Relaxed point defects in S3WB (R3m)

Each is one defect in a periodic cell, named by the atoms that it adds and removes. Nearby atoms may have rearranged, and its site needn't be the most stable one. Unless it was free, the lattice is the bulk crystal's, which may come from another functional.

One W vacancy (B24S72W23, charge -2), loosely relaxed in r2SCAN+rVV10:
119
Lattice="9.3862 5.4191 0 9.3862 -5.4191 0 4.6931 -0.9032 -19.2808" pbc="T T T"
S 14.064 -6.301 -19.176
S 12.475 -3.594 -19.177
S 15.595 -3.582 -19.193
S 7.765 -0.855 -19.18
S 10.99 -0.864 -19.178
S 14.088 -0.886 -19.176
S 17.222 -0.937 -19.189
S 20.32 -0.931 -19.182
S 12.56 1.834 -19.196
S 15.688 1.827 -19.174
S 9.384 -3.579 -19.12
S 9.384 1.706 -19.143
W 10.91 -4.527 -17.601
W 14.046 -4.488 -17.608
W 18.771 -1.857 -17.608
W 6.252 -1.794 -17.608
W 12.503 -1.802 -17.606
W 15.641 -1.794 -17.609
W 11.066 0.847 -17.61
W 7.702 0.856 -17.61
W 14.108 0.93 -17.609
W 17.258 0.877 -17.601
W 12.512 3.617 -17.609
S 9.385 -3.601 -16.057
S 9.383 1.704 -16.077
S 12.476 -3.594 -16.033
S 15.596 -3.584 -16.026
S 4.678 -0.884 -16.04
S 7.77 -0.862 -16.039
S 10.984 -0.868 -16.041
S 14.087 -0.886 -16.039
S 17.22 -0.943 -16.024
S 20.322 -0.939 -16.028
S 12.559 1.831 -16.02
S 15.686 1.827 -16.038
S 10.949 -4.515 -12.953
S 9.386 -1.804 -12.954
S 12.515 -1.803 -12.95
S 10.952 0.906 -12.95
S 17.208 0.904 -12.952
S 14.079 -4.513 -12.948
S 6.256 -1.803 -12.949
S 15.643 -1.804 -12.946
S 18.772 -1.807 -12.947
S 7.82 0.906 -12.95
S 14.079 0.906 -12.947
S 12.514 3.616 -12.946
W 12.515 -5.417 -11.37
W 7.822 -2.711 -11.374
W 10.951 -2.71 -11.375
W 14.079 -2.709 -11.369
W 17.207 -2.711 -11.368
W 6.259 -0.002 -11.371
W 9.387 -0.002 -11.374
W 12.513 -0.003 -11.372
W 15.644 -0.001 -11.369
W 18.772 0.002 -11.373
W 10.952 2.709 -11.368
W 14.08 2.71 -11.369
S 10.95 -4.512 -9.79
S 14.08 -4.514 -9.788
S 6.26 -1.805 -9.789
S 9.386 -1.805 -9.794
S 12.512 -1.805 -9.79
S 15.643 -1.804 -9.786
S 18.773 -1.803 -9.788
S 7.824 0.903 -9.79
S 10.949 0.903 -9.79
S 14.078 0.905 -9.788
S 17.208 0.907 -9.79
S 12.515 3.616 -9.787
S 7.821 -2.706 -6.476
S 10.951 -2.708 -6.476
S 14.08 -2.708 -6.475
S 3.131 0.002 -6.471
S 6.258 0.002 -6.47
S 9.386 0.003 -6.476
S 12.516 0.003 -6.476
S 15.644 0.003 -6.476
S 18.774 0.003 -6.476
S 7.823 2.711 -6.476
S 10.953 2.713 -6.476
S 14.08 2.712 -6.471
B 10.952 -4.516 -5.651
B 9.387 -1.807 -5.655
B 12.516 -1.807 -5.655
B 15.645 -1.807 -5.655
B 7.823 0.903 -5.651
B 10.952 0.904 -5.655
B 14.081 0.903 -5.651
B 17.209 0.904 -5.655
B 9.388 3.612 -5.656
B 6.259 -1.807 -5.648
B 4.694 0.904 -5.647
B 12.516 3.612 -5.648
B 10.952 -4.516 -3.955
B 6.257 -1.805 -3.952
B 9.385 -1.805 -3.96
B 12.516 -1.808 -3.96
B 15.645 -1.808 -3.96
B 4.694 0.903 -3.951
B 7.822 0.903 -3.955
B 10.953 0.905 -3.96
B 14.08 0.903 -3.955
B 17.207 0.905 -3.96
B 9.389 3.614 -3.961
B 12.517 3.613 -3.953
S 9.386 -3.614 -3.142
S 12.514 -3.613 -3.135
S 4.694 -0.905 -3.131
S 7.825 -0.905 -3.137
S 10.952 -0.905 -3.145
S 14.081 -0.908 -3.141
S 17.21 -0.905 -3.145
S 6.261 1.806 -3.135
S 9.389 1.805 -3.142
S 12.517 1.803 -3.136
S 15.644 1.802 -3.136
S 10.95 4.514 -3.138

One W vacancy (B24S72W23, charge -4), relaxed in r2SCAN+rVV10:
119
Lattice="9.3862 5.4191 0 9.3862 -5.4191 0 4.6931 -0.9032 -19.2808" pbc="T T T"
S 14.046 -6.297 -19.194
S 12.456 -3.579 -19.169
S 15.603 -3.605 -19.196
S 20.33 -0.951 -19.196
S 10.984 -0.884 -19.154
S 14.107 -0.879 -19.194
S 17.208 -0.95 -19.196
S 9.382 1.744 -19.17
S 18.769 1.746 -19.17
S 12.548 1.816 -19.195
S 15.692 1.84 -19.17
S 7.786 -0.887 -19.146
W 10.91 -4.568 -17.615
W 14.036 -4.492 -17.614
W 18.769 -1.851 -17.615
W 15.643 -1.81 -17.615
W 6.236 -1.748 -17.609
W 12.529 -1.746 -17.612
W 7.76 0.895 -17.609
W 11.004 0.896 -17.61
W 14.114 0.926 -17.615
W 17.237 0.853 -17.614
W 12.509 3.609 -17.614
S 9.381 -3.642 -16.085
S 12.453 -3.579 -16.061
S 7.791 -0.887 -16.073
S 10.972 -0.889 -16.075
S 9.382 1.747 -16.055
S 15.693 1.838 -16.059
S 15.601 -3.605 -16.03
S 4.657 -0.878 -16.033
S 14.107 -0.879 -16.035
S 17.209 -0.946 -16.036
S 20.328 -0.946 -16.035
S 12.548 1.815 -16.032
S 10.943 -4.517 -13.03
S 14.075 -4.514 -13.02
S 6.254 -1.799 -13.027
S 9.383 -1.806 -13.03
S 12.513 -1.798 -13.026
S 15.642 -1.806 -13.022
S 18.77 -1.812 -13.015
S 7.819 0.905 -13.032
S 10.948 0.905 -13.032
S 14.079 0.905 -13.019
S 17.209 0.902 -13.032
S 12.511 3.612 -13.022
W 12.502 -5.423 -11.438
W 7.814 -2.712 -11.447
W 10.953 -2.711 -11.447
W 14.079 -2.7 -11.438
W 17.197 -2.716 -11.434
W 6.267 0.003 -11.441
W 9.383 0.009 -11.445
W 12.5 0.004 -11.44
W 15.652 -0.004 -11.437
W 18.768 0.01 -11.44
W 10.957 2.702 -11.434
W 14.075 2.719 -11.438
S 10.947 -4.512 -9.859
S 14.077 -4.516 -9.863
S 6.258 -1.804 -9.86
S 9.384 -1.806 -9.871
S 12.51 -1.803 -9.861
S 15.64 -1.806 -9.852
S 18.77 -1.808 -9.856
S 7.826 0.902 -9.85
S 14.077 0.904 -9.861
S 17.207 0.908 -9.856
S 12.514 3.613 -9.853
S 10.941 0.902 -9.85
S 7.823 -2.703 -6.421
S 10.954 -2.705 -6.422
S 14.082 -2.706 -6.423
S 3.133 0.005 -6.415
S 6.26 0.005 -6.415
S 9.388 0.005 -6.422
S 12.519 0.007 -6.423
S 15.646 0.006 -6.423
S 18.777 0.006 -6.423
S 7.825 2.714 -6.424
S 10.956 2.716 -6.423
S 14.083 2.716 -6.415
B 10.955 -4.515 -5.59
B 6.263 -1.806 -5.585
B 9.39 -1.805 -5.595
B 12.518 -1.806 -5.596
B 15.647 -1.806 -5.597
B 4.698 0.905 -5.586
B 7.826 0.904 -5.591
B 10.955 0.905 -5.597
B 14.083 0.904 -5.59
B 17.211 0.905 -5.597
B 9.391 3.614 -5.596
B 12.52 3.613 -5.586
B 10.954 -4.512 -3.894
B 6.261 -1.803 -3.889
B 9.388 -1.802 -3.901
B 12.519 -1.806 -3.902
B 15.647 -1.806 -3.902
B 4.697 0.906 -3.89
B 7.826 0.907 -3.895
B 10.957 0.908 -3.903
B 14.083 0.906 -3.894
B 17.209 0.908 -3.902
B 9.392 3.617 -3.902
B 12.521 3.616 -3.89
S 9.388 -3.613 -3.08
S 12.517 -3.612 -3.072
S 4.697 -0.904 -3.065
S 7.829 -0.903 -3.072
S 10.956 -0.904 -3.085
S 14.084 -0.908 -3.081
S 17.213 -0.904 -3.085
S 6.264 1.808 -3.073
S 9.393 1.807 -3.081
S 12.519 1.802 -3.073
S 15.649 1.802 -3.073
S 10.952 4.516 -3.073

One W vacancy (B24S72W23, charge -1, atomic moments summing to 0.8 μB), relaxed in r2SCAN+rVV10:
119
Lattice="9.3862 5.4191 0 9.3862 -5.4191 0 4.6931 -0.9032 -19.2808" pbc="T T T"
S 14.049 -6.299 -19.183
S 12.471 -3.591 -19.174
S 15.601 -3.591 -19.189
S 7.763 -0.868 -19.179
S 10.981 -0.882 -19.169
S 14.097 -0.88 -19.182
S 17.219 -0.943 -19.194
S 20.321 -0.937 -19.189
S 9.383 1.726 -19.158
S 12.553 1.824 -19.193
S 15.695 1.835 -19.166
S 9.381 -3.619 -19.148
W 10.911 -4.541 -17.605
W 14.045 -4.494 -17.61
W 6.247 -1.761 -17.61
W 12.514 -1.78 -17.609
W 15.644 -1.797 -17.61
W 18.768 -1.847 -17.61
W 7.739 0.874 -17.612
W 11.031 0.865 -17.612
W 14.109 0.927 -17.61
W 17.266 0.864 -17.606
W 12.505 3.616 -17.611
S 10.978 -0.884 -16.052
S 9.383 1.724 -16.066
S 15.693 1.836 -16.053
S 9.381 -3.635 -16.046
S 12.473 -3.591 -16.042
S 15.603 -3.593 -16.032
S 4.663 -0.881 -16.038
S 7.767 -0.872 -16.046
S 14.097 -0.88 -16.038
S 17.218 -0.946 -16.024
S 20.322 -0.942 -16.029
S 12.552 1.823 -16.03
S 10.95 -4.516 -12.942
S 14.078 -4.514 -12.939
S 6.257 -1.804 -12.942
S 9.387 -1.805 -12.945
S 12.516 -1.804 -12.942
S 15.644 -1.805 -12.937
S 18.773 -1.808 -12.939
S 7.821 0.905 -12.942
S 10.952 0.905 -12.942
S 14.081 0.906 -12.939
S 17.209 0.903 -12.943
S 12.515 3.614 -12.938
W 12.514 -5.416 -11.362
W 7.822 -2.707 -11.367
W 10.951 -2.707 -11.367
W 14.078 -2.706 -11.361
W 17.207 -2.708 -11.361
W 6.257 0.002 -11.364
W 9.386 0.003 -11.366
W 12.515 0.002 -11.365
W 15.644 0.003 -11.362
W 18.772 0.002 -11.365
W 10.951 2.711 -11.361
W 14.08 2.713 -11.361
S 10.949 -4.513 -9.787
S 14.08 -4.515 -9.785
S 6.26 -1.805 -9.786
S 9.386 -1.805 -9.79
S 12.513 -1.805 -9.786
S 15.643 -1.805 -9.784
S 18.773 -1.805 -9.785
S 7.823 0.902 -9.786
S 10.95 0.902 -9.786
S 14.079 0.904 -9.785
S 17.21 0.906 -9.787
S 12.515 3.614 -9.784
S 7.822 -2.706 -6.477
S 10.952 -2.707 -6.478
S 14.081 -2.707 -6.477
S 3.131 0.003 -6.473
S 6.259 0.003 -6.473
S 9.387 0.003 -6.477
S 12.517 0.004 -6.478
S 15.645 0.004 -6.478
S 18.774 0.003 -6.478
S 7.823 2.712 -6.478
S 10.953 2.713 -6.477
S 14.081 2.713 -6.473
B 10.952 -4.516 -5.655
B 6.26 -1.806 -5.652
B 9.388 -1.806 -5.658
B 12.517 -1.806 -5.658
B 15.646 -1.806 -5.658
B 4.695 0.904 -5.652
B 7.824 0.903 -5.654
B 10.953 0.904 -5.658
B 14.081 0.903 -5.655
B 17.21 0.904 -5.658
B 9.388 3.613 -5.658
B 12.516 3.613 -5.652
B 10.952 -4.515 -3.958
B 6.258 -1.805 -3.956
B 9.386 -1.804 -3.963
B 12.516 -1.807 -3.963
B 15.645 -1.807 -3.963
B 4.694 0.903 -3.956
B 7.823 0.904 -3.958
B 10.954 0.906 -3.962
B 14.081 0.904 -3.958
B 17.208 0.906 -3.962
B 9.389 3.615 -3.963
B 12.517 3.614 -3.956
S 9.386 -3.613 -3.144
S 12.515 -3.612 -3.14
S 4.695 -0.904 -3.137
S 7.826 -0.905 -3.14
S 10.952 -0.905 -3.147
S 14.081 -0.907 -3.144
S 17.21 -0.905 -3.147
S 6.261 1.806 -3.14
S 9.39 1.806 -3.144
S 12.517 1.803 -3.139
S 15.645 1.803 -3.14
S 10.95 4.514 -3.141

One W vacancy (B24S72W23, charge -3, atomic moments summing to 0.8 μB), loosely relaxed in r2SCAN+rVV10:
119
Lattice="9.3862 5.4191 0 9.3862 -5.4191 0 4.6931 -0.9032 -19.2808" pbc="T T T"
S 14.05 -6.303 -19.184
S 12.468 -3.593 -19.174
S 15.596 -3.592 -19.19
S 7.769 -0.872 -19.161
S 10.981 -0.881 -19.15
S 14.094 -0.884 -19.181
S 17.214 -0.94 -19.187
S 20.32 -0.933 -19.18
S 12.555 1.826 -19.193
S 15.692 1.829 -19.166
S 9.379 -3.615 -19.146
S 9.383 1.719 -19.146
W 10.913 -4.531 -17.602
W 14.038 -4.493 -17.607
W 18.764 -1.854 -17.607
W 6.24 -1.77 -17.605
W 12.516 -1.787 -17.603
W 15.641 -1.802 -17.608
W 7.72 0.868 -17.607
W 11.046 0.865 -17.606
W 14.11 0.929 -17.607
W 17.255 0.869 -17.603
W 12.505 3.613 -17.608
S 9.378 -3.617 -16.051
S 7.774 -0.876 -16.052
S 10.975 -0.884 -16.057
S 9.382 1.72 -16.068
S 12.468 -3.594 -16.037
S 15.596 -3.593 -16.025
S 4.663 -0.884 -16.031
S 14.094 -0.884 -16.034
S 17.213 -0.94 -16.027
S 20.32 -0.934 -16.033
S 12.554 1.826 -16.021
S 15.689 1.829 -16.046
S 10.946 -4.517 -13.034
S 14.077 -4.513 -13.028
S 6.255 -1.802 -13.032
S 9.383 -1.805 -13.037
S 12.513 -1.803 -13.032
S 15.642 -1.805 -13.026
S 18.77 -1.81 -13.025
S 7.818 0.904 -13.032
S 10.95 0.904 -13.032
S 14.078 0.906 -13.028
S 17.207 0.901 -13.034
S 12.512 3.614 -13.026
W 7.819 -2.714 -11.455
W 10.949 -2.712 -11.455
W 9.385 -0.002 -11.454
W 12.51 -0.004 -11.45
W 18.771 0.002 -11.451
W 12.513 -5.42 -11.447
W 14.076 -2.707 -11.446
W 17.203 -2.714 -11.444
W 6.259 -0.003 -11.45
W 15.642 -0.003 -11.446
W 10.954 2.706 -11.445
W 14.079 2.712 -11.446
S 10.948 -4.513 -9.867
S 14.079 -4.514 -9.865
S 6.26 -1.805 -9.866
S 9.384 -1.806 -9.873
S 12.51 -1.806 -9.866
S 15.641 -1.805 -9.861
S 18.771 -1.805 -9.865
S 7.823 0.901 -9.865
S 10.947 0.901 -9.865
S 14.076 0.905 -9.865
S 17.207 0.906 -9.866
S 12.514 3.616 -9.861
S 7.824 -2.703 -6.42
S 10.954 -2.706 -6.421
S 14.083 -2.707 -6.421
S 3.134 0.005 -6.414
S 6.261 0.005 -6.414
S 9.389 0.005 -6.421
S 12.519 0.006 -6.421
S 15.646 0.006 -6.421
S 18.777 0.006 -6.421
S 7.825 2.713 -6.422
S 10.956 2.716 -6.421
S 14.083 2.715 -6.414
B 10.955 -4.514 -5.592
B 6.262 -1.805 -5.587
B 9.39 -1.804 -5.597
B 12.519 -1.805 -5.597
B 15.648 -1.805 -5.597
B 4.698 0.906 -5.587
B 7.826 0.905 -5.592
B 10.955 0.906 -5.597
B 14.083 0.906 -5.591
B 17.212 0.906 -5.597
B 9.391 3.615 -5.597
B 12.52 3.615 -5.588
B 10.955 -4.513 -3.896
B 6.261 -1.803 -3.891
B 9.389 -1.803 -3.902
B 12.519 -1.806 -3.903
B 15.648 -1.806 -3.903
B 4.698 0.905 -3.891
B 7.826 0.906 -3.896
B 10.957 0.907 -3.902
B 14.083 0.906 -3.895
B 17.21 0.907 -3.902
B 9.392 3.616 -3.903
B 12.521 3.616 -3.892
S 9.389 -3.612 -3.083
S 12.517 -3.611 -3.075
S 4.698 -0.903 -3.069
S 7.829 -0.903 -3.076
S 10.955 -0.903 -3.087
S 14.084 -0.907 -3.082
S 17.213 -0.903 -3.087
S 6.264 1.808 -3.075
S 9.393 1.808 -3.083
S 12.519 1.804 -3.075
S 15.649 1.804 -3.075
S 10.952 4.516 -3.076

One B vacancy (B23S72W24, charge -1), loosely relaxed in r2SCAN+rVV10:
119
Lattice="9.3862 5.4191 0 9.3862 -5.4191 0 4.6931 -0.9032 -19.2808" pbc="T T T"
S 9.386 -3.614 -19.218
S 12.515 -3.613 -19.222
S 15.642 -3.612 -19.222
S 4.693 -0.901 -19.219
S 7.822 -0.904 -19.218
S 10.952 -0.905 -19.22
S 14.078 -0.904 -19.222
S 17.204 -0.904 -19.22
S 20.336 -0.903 -19.217
S 9.385 1.806 -19.217
S 12.514 1.806 -19.217
S 15.642 1.806 -19.217
W 10.95 -4.516 -17.64
W 14.078 -4.516 -17.639
W 6.257 -1.807 -17.639
W 9.386 -1.808 -17.64
W 12.514 -1.809 -17.639
W 15.641 -1.808 -17.639
W 18.771 -1.807 -17.64
W 7.819 0.902 -17.64
W 10.949 0.901 -17.64
W 14.078 0.901 -17.64
W 17.207 0.902 -17.64
W 12.514 3.612 -17.639
S 9.385 -3.613 -16.06
S 12.514 -3.613 -16.06
S 15.642 -3.613 -16.06
S 4.692 -0.903 -16.06
S 7.821 -0.903 -16.061
S 10.95 -0.904 -16.061
S 14.077 -0.903 -16.06
S 17.206 -0.903 -16.061
S 20.335 -0.903 -16.061
S 9.385 1.806 -16.061
S 12.514 1.806 -16.06
S 15.642 1.806 -16.061
S 10.949 -4.514 -12.87
S 14.079 -4.515 -12.871
S 6.259 -1.805 -12.87
S 9.385 -1.806 -12.869
S 12.512 -1.806 -12.87
S 15.643 -1.807 -12.871
S 18.772 -1.807 -12.87
S 7.823 0.901 -12.87
S 10.949 0.901 -12.87
S 14.078 0.904 -12.871
S 17.208 0.905 -12.871
S 12.514 3.613 -12.871
W 12.514 -5.419 -11.293
W 7.824 -2.712 -11.289
W 10.949 -2.711 -11.289
W 14.077 -2.71 -11.292
W 17.207 -2.714 -11.292
W 6.259 -0.002 -11.291
W 9.387 -0.005 -11.289
W 12.515 -0.003 -11.291
W 15.644 -0.002 -11.292
W 18.772 -0.002 -11.292
W 10.952 2.705 -11.292
W 14.082 2.709 -11.292
S 10.95 -4.514 -9.71
S 14.079 -4.515 -9.713
S 6.26 -1.807 -9.709
S 9.386 -1.807 -9.703
S 12.512 -1.807 -9.708
S 15.644 -1.807 -9.714
S 18.773 -1.807 -9.714
S 7.825 0.901 -9.708
S 10.949 0.901 -9.708
S 14.079 0.904 -9.713
S 17.208 0.904 -9.709
S 12.515 3.613 -9.715
S 14.115 -2.725 -6.493
S 3.157 -0.018 -6.493
S 6.276 -0.009 -6.495
S 12.495 -0.011 -6.491
S 15.612 -0.022 -6.495
S 18.773 0.025 -6.495
S 10.954 2.748 -6.495
S 14.035 2.696 -6.496
S 7.814 2.751 -6.496
S 7.776 -2.731 -6.416
S 10.977 -2.721 -6.378
S 9.385 0.035 -6.386
B 10.999 -4.496 -5.702
B 6.245 -1.859 -5.712
B 12.526 -1.857 -5.702
B 15.645 -1.808 -5.678
B 4.719 0.888 -5.692
B 7.859 0.937 -5.706
B 10.912 0.936 -5.702
B 14.053 0.888 -5.692
B 17.158 0.925 -5.709
B 9.386 3.642 -5.692
B 12.51 3.611 -5.678
B 10.981 -4.536 -4.007
B 6.227 -1.824 -4.016
B 9.398 -1.802 -4.027
B 12.552 -1.821 -4.006
B 15.646 -1.806 -3.98
B 4.704 0.897 -3.991
B 7.819 0.939 -4.01
B 10.956 0.94 -4.007
B 14.071 0.899 -3.992
B 17.179 0.887 -4.014
B 9.387 3.624 -3.993
B 12.514 3.613 -3.98
S 9.388 -3.592 -3.295
S 7.844 -0.916 -3.304
S 10.939 -0.912 -3.29
S 12.525 -3.62 -3.169
S 4.698 -0.905 -3.16
S 14.081 -0.904 -3.156
S 17.211 -0.901 -3.16
S 6.259 1.801 -3.157
S 9.387 1.816 -3.171
S 12.517 1.803 -3.156
S 15.637 1.801 -3.174
S 10.95 4.516 -3.156

One B vacancy (B23S72W24, charge -3), loosely relaxed in r2SCAN+rVV10:
119
Lattice="9.3862 5.4191 0 9.3862 -5.4191 0 4.6931 -0.9032 -19.2808" pbc="T T T"
S 15.638 -3.598 -19.255
S 18.767 -3.599 -19.257
S 7.817 -0.893 -19.254
S 20.333 -0.889 -19.25
S 14.076 -6.31 -19.249
S 9.382 -3.603 -19.245
S 12.51 -3.599 -19.246
S 10.945 -0.893 -19.248
S 14.064 -0.89 -19.245
S 17.203 -0.891 -19.249
S 12.509 1.82 -19.247
S 15.635 1.815 -19.248
W 10.944 -4.506 -17.664
W 14.076 -4.505 -17.67
W 6.254 -1.794 -17.668
W 9.378 -1.796 -17.667
W 12.506 -1.795 -17.66
W 15.633 -1.792 -17.671
W 18.77 -1.793 -17.671
W 7.816 0.913 -17.675
W 10.944 0.914 -17.67
W 14.07 0.909 -17.664
W 17.2 0.912 -17.667
W 12.508 3.626 -17.667
S 9.379 -3.602 -16.087
S 12.511 -3.603 -16.086
S 15.639 -3.6 -16.093
S 4.688 -0.891 -16.089
S 7.814 -0.889 -16.089
S 10.94 -0.89 -16.086
S 14.073 -0.892 -16.081
S 17.201 -0.893 -16.09
S 20.33 -0.893 -16.086
S 9.377 1.819 -16.094
S 12.505 1.819 -16.088
S 15.636 1.818 -16.089
S 10.935 -4.526 -12.862
S 14.065 -4.525 -12.86
S 6.24 -1.816 -12.858
S 9.367 -1.817 -12.858
S 12.496 -1.816 -12.859
S 15.625 -1.817 -12.859
S 18.753 -1.818 -12.861
S 7.803 0.894 -12.859
S 10.932 0.893 -12.861
S 14.061 0.892 -12.858
S 17.187 0.893 -12.859
S 12.5 3.601 -12.86
W 12.502 -5.433 -11.283
W 7.803 -2.724 -11.276
W 10.932 -2.724 -11.279
W 14.063 -2.723 -11.279
W 17.189 -2.72 -11.277
W 6.243 -0.014 -11.278
W 9.368 -0.011 -11.281
W 12.494 -0.013 -11.28
W 15.626 -0.014 -11.277
W 18.756 -0.011 -11.285
W 10.935 2.697 -11.282
W 14.066 2.694 -11.278
S 10.936 -4.533 -9.705
S 14.064 -4.525 -9.695
S 6.241 -1.817 -9.695
S 9.367 -1.815 -9.7
S 12.498 -1.816 -9.699
S 15.624 -1.82 -9.693
S 18.756 -1.817 -9.7
S 7.807 0.892 -9.694
S 10.932 0.894 -9.699
S 14.063 0.891 -9.696
S 17.192 0.89 -9.697
S 12.499 3.601 -9.699
S 10.885 -2.897 -6.799
S 7.689 -2.788 -6.613
S 15.655 -0.062 -6.463
S 3.183 -0.045 -6.481
S 6.303 0.006 -6.478
S 18.776 -0.03 -6.508
S 12.527 0.101 -6.547
S 7.822 2.665 -6.465
S 14.055 2.696 -6.488
S 9.572 -0.046 -6.376
S 10.961 2.737 -6.436
S 13.963 -2.662 -6.284
B 12.131 -1.691 -5.873
B 10.987 -4.55 -5.735
B 6.277 -1.867 -5.732
B 14.116 0.878 -5.663
B 17.21 0.943 -5.715
B 9.38 3.613 -5.672
B 15.61 -1.812 -5.595
B 4.702 0.896 -5.623
B 7.889 0.854 -5.642
B 11.019 0.96 -5.599
B 12.54 3.592 -5.649
B 10.434 -1.624 -5.365
B 11.052 -4.52 -4.011
B 6.317 -1.829 -4.034
B 7.869 0.894 -3.954
B 17.275 0.94 -4.005
B 9.408 3.627 -3.981
B 12.571 3.592 -3.95
B 9.664 -1.773 -3.856
B 15.672 -1.756 -3.903
B 14.155 0.848 -3.949
B 4.686 0.87 -3.927
B 11.006 0.891 -3.864
S 7.898 -0.951 -3.268
S 12.549 -3.704 -3.163
S 9.488 -3.624 -3.18
S 4.778 -0.947 -3.171
S 17.291 -0.868 -3.169
S 15.722 1.83 -3.198
S 9.406 1.86 -3.162
S 10.983 4.496 -3.204
S 14.191 -0.863 -3.116
S 6.294 1.791 -3.147
S 12.594 1.811 -3.12
S 10.889 -0.723 -2.817

One S vacancy (B24S71W24, charge -2), loosely relaxed in r2SCAN+rVV10:
119
Lattice="9.3862 5.4191 0 9.3862 -5.4191 0 4.6931 -0.9032 -19.2808" pbc="T T T"
S 12.592 -3.686 -19.171
S 15.603 -3.669 -19.194
S 9.402 -3.617 -19.217
S 7.707 -0.897 -19.192
S 10.949 -0.909 -19.224
S 14.075 -0.908 -19.199
S 17.214 -0.898 -19.225
S 20.463 -0.931 -19.17
S 9.374 1.808 -19.204
S 12.565 1.84 -19.22
S 15.569 1.865 -19.214
W 9.364 -1.8 -17.653
W 17.193 0.923 -17.656
W 10.986 -4.522 -17.624
W 6.1 -1.77 -17.613
W 12.513 -1.821 -17.625
W 15.651 -1.811 -17.63
W 18.788 -1.797 -17.639
W 7.791 0.921 -17.615
W 10.958 0.906 -17.645
W 14.064 0.897 -17.612
W 12.633 3.559 -17.561
W 14.13 -4.532 -17.513
S 9.382 -3.606 -16.089
S 7.783 -0.917 -16.066
S 10.927 -0.902 -16.072
S 14.077 -0.915 -16.052
S 17.218 -0.879 -16.075
S 9.39 1.817 -16.07
S 15.643 1.837 -16.058
S 12.506 -3.601 -16.021
S 15.662 -3.577 -16.006
S 20.357 -0.912 -16.048
S 12.498 1.79 -16.02
S 4.679 -0.884 -15.932
S 10.948 -4.514 -12.916
S 14.079 -4.508 -12.923
S 6.258 -1.806 -12.921
S 9.383 -1.803 -12.921
S 12.512 -1.802 -12.92
S 15.642 -1.802 -12.919
S 18.77 -1.803 -12.921
S 7.82 0.903 -12.923
S 10.948 0.906 -12.924
S 14.077 0.907 -12.93
S 17.203 0.907 -12.925
S 12.509 3.613 -12.922
W 12.522 -5.419 -11.341
W 7.821 -2.711 -11.342
W 10.947 -2.705 -11.342
W 14.077 -2.707 -11.342
W 17.211 -2.714 -11.341
W 6.253 0.004 -11.342
W 9.38 -0.001 -11.34
W 12.521 0.004 -11.342
W 15.634 0.008 -11.341
W 18.766 -0.001 -11.341
W 10.948 2.708 -11.342
W 14.074 2.703 -11.343
S 10.95 -4.514 -9.764
S 14.079 -4.509 -9.756
S 6.255 -1.804 -9.761
S 9.383 -1.804 -9.76
S 12.513 -1.803 -9.762
S 15.642 -1.804 -9.76
S 18.772 -1.804 -9.76
S 7.818 0.905 -9.757
S 10.95 0.906 -9.758
S 14.075 0.908 -9.752
S 17.203 0.907 -9.757
S 12.512 3.614 -9.759
S 7.822 -2.707 -6.484
S 10.952 -2.707 -6.485
S 14.081 -2.707 -6.482
S 3.13 0.001 -6.485
S 6.257 0.001 -6.484
S 9.387 0.001 -6.483
S 12.516 0.001 -6.484
S 15.644 0.001 -6.484
S 18.773 0.002 -6.488
S 7.822 2.71 -6.485
S 10.952 2.711 -6.486
S 14.079 2.712 -6.481
B 10.951 -4.517 -5.667
B 6.258 -1.807 -5.661
B 9.387 -1.809 -5.662
B 12.517 -1.806 -5.662
B 15.645 -1.807 -5.661
B 4.694 0.903 -5.663
B 7.822 0.901 -5.664
B 10.952 0.902 -5.664
B 14.08 0.902 -5.662
B 17.209 0.902 -5.666
B 9.387 3.611 -5.667
B 12.515 3.613 -5.662
B 10.95 -4.516 -3.973
B 6.258 -1.807 -3.966
B 9.387 -1.809 -3.967
B 12.516 -1.807 -3.967
B 15.646 -1.806 -3.966
B 4.694 0.903 -3.968
B 7.823 0.902 -3.969
B 10.951 0.902 -3.97
B 14.08 0.903 -3.967
B 17.209 0.902 -3.972
B 9.387 3.611 -3.973
B 12.514 3.613 -3.967
S 9.387 -3.621 -3.151
S 12.515 -3.616 -3.151
S 17.214 -0.905 -3.151
S 9.388 1.803 -3.155
S 10.947 4.515 -3.152
S 4.693 -0.906 -3.148
S 7.824 -0.907 -3.149
S 10.951 -0.907 -3.149
S 14.082 -0.906 -3.147
S 6.259 1.804 -3.149
S 12.515 1.804 -3.15
S 15.647 1.802 -3.149
